Relaxed structures: Im-3m Na(100) on I4/mcm Zr2Ni(101)

6 cells of Na(100) on 4 of Zr2Ni(101), with [001] along [10-1]; the film is strained by +2.8% and −0.7% in the plane and −1.3% along its normal. The learned potential PET-MAD placed the film on the substrate, for up to three pairs of terminations. DFT then relaxed up to 6 Å on each side of the interface, with the rest of the substrate held and the rest of the film rigid, and the same atoms of each slab alone.

The interface (Na36Ni24Zr48), relaxed in r2SCAN+rVV10:
108
Lattice="6.5618 5.0951 0 -7.9125 10.1902 0 0 0 35.84" pbc="T T F"
Zr -0.604 4.864 6.595
Zr 4.655 4.864 6.595
Zr -4.56 9.959 6.595
Zr 0.699 9.959 6.595
Ni -3.29 5.5 6.913
Ni 1.969 5.501 6.913
Ni -7.246 10.596 6.913
Ni -1.987 10.596 6.913
Zr 1.935 2.836 7.202
Zr -2.021 7.931 7.202
Zr 3.238 7.931 7.202
Zr -0.718 13.026 7.202
Zr -0.775 2.155 8.495
Zr -4.732 7.251 8.495
Zr 0.528 7.251 8.495
Zr -3.429 12.346 8.495
Ni 0.527 4.496 8.825
Ni 5.786 4.496 8.825
Ni -3.43 9.591 8.825
Ni 1.83 9.591 8.825
Zr -2.067 5.241 9.166
Zr 3.192 5.241 9.166
Zr -6.023 10.336 9.166
Zr -0.764 10.336 9.166
Zr 1.918 2.82 10.518
Zr -2.039 7.915 10.518
Zr 3.22 7.915 10.518
Zr -0.736 13.01 10.518
Ni -0.721 3.526 10.891
Ni 4.538 3.526 10.891
Ni -4.678 8.621 10.891
Ni 0.581 8.621 10.891
Zr 0.619 5.896 11.233
Zr 5.878 5.896 11.233
Zr -3.337 10.992 11.233
Zr 1.922 10.992 11.233
Zr -2.035 5.268 12.541
Zr 3.227 5.251 12.553
Zr -5.985 10.352 12.561
Zr -0.73 10.358 12.553
Ni -0.695 7.636 12.904
Ni 4.56 7.623 12.895
Ni -4.651 12.716 12.915
Ni 0.606 12.732 12.913
Zr 1.942 8.33 13.25
Zr 0.646 3.238 13.252
Zr -3.305 8.344 13.266
Zr -2.01 13.416 13.272
Zr 0.64 5.908 14.609
Zr 5.899 5.904 14.607
Zr -3.317 11.009 14.637
Zr 1.943 11.023 14.594
Ni 1.98 1.547 14.98
Ni 3.289 6.641 14.975
Ni -1.963 6.67 14.961
Ni -0.658 11.74 14.997
Zr -1.961 3.884 15.227
Zr 3.283 3.879 15.284
Zr -5.924 8.964 15.291
Zr -0.645 8.972 15.282
Zr 0.569 3.227 16.577
Zr 1.907 8.296 16.577
Zr -2.084 13.381 16.636
Zr -3.334 8.333 16.66
Ni 0.551 0.579 16.945
Ni -3.36 5.673 16.851
Ni -2.005 10.709 16.935
Ni 1.884 5.675 16.985
Zr -0.811 6.151 17.223
Zr 4.422 6.252 17.216
Zr -4.819 11.28 17.236
Zr 0.544 11.318 17.261
Na 2.918 3.878 19.045
Na -0.407 8.711 19.121
Na -6.346 8.999 19.127
Na -3.101 4.619 19.34
Na -0.049 1.822 19.64
Na -2.387 11.343 19.642
Na 2.648 6.914 20.331
Na -3.284 7.913 20.326
Na -0.098 5.07 20.631
Na 0.599 11.032 21.254
Na -2.397 14.279 21.365
Na -5.296 11.559 21.454
Na -0.025 7.854 22.986
Na -0.747 2.073 23.133
Na -3.067 5.182 23.107
Na 2.552 4.52 23.2
Na -5.826 8.682 23.264
Na -2.439 11.059 23.282
Na -0.271 4.856 25.256
Na 3.01 7.404 25.256
Na -2.909 8.253 25.256
Na 0.372 10.8 25.256
Na -5.546 11.65 25.256
Na -2.265 14.197 25.256
Na -0.593 1.884 27.284
Na 2.688 4.432 27.284
Na -3.231 5.281 27.284
Na 0.05 7.828 27.284
Na -5.868 8.678 27.284
Na -2.587 11.225 27.284
Na -0.27 4.854 29.4
Na 3.011 7.402 29.4
Na -2.907 8.251 29.4
Na 0.374 10.798 29.4
Na -5.545 11.647 29.4
Na -2.264 14.195 29.4

The strained slab of Im-3m Na(100) alone (Na36), relaxed in r2SCAN+rVV10:
36
Lattice="6.5618 5.0951 0 -7.9125 10.1902 0 0 0 24" pbc="T T F"
Na -0.586 1.874 6.842
Na 2.698 4.42 6.835
Na -3.232 5.275 6.841
Na 0.053 7.822 6.825
Na -5.863 8.666 6.841
Na -2.582 11.21 6.836
Na -0.267 4.857 8.947
Na -5.54 11.645 8.95
Na 3.011 7.395 8.953
Na -2.904 8.242 8.956
Na 0.369 10.788 8.959
Na -2.266 14.181 8.956
Na -0.589 1.876 10.977
Na 2.687 4.423 10.985
Na -3.227 5.271 10.982
Na 0.058 7.817 10.989
Na -5.865 8.665 10.974
Na -2.585 11.212 10.98
Na -0.265 4.849 13.03
Na 3.016 7.397 13.03
Na -2.902 8.246 13.03
Na 0.379 10.794 13.03
Na -5.54 11.643 13.03
Na -2.259 14.19 13.03
Na -0.587 1.877 15.058
Na 2.694 4.425 15.058
Na -3.224 5.274 15.058
Na 0.057 7.822 15.058
Na -5.862 8.671 15.058
Na -2.581 11.218 15.058
Na -0.263 4.847 17.174
Na 3.018 7.395 17.174
Na -2.901 8.244 17.174
Na 0.38 10.791 17.174
Na -5.538 11.64 17.174
Na -2.257 14.188 17.174
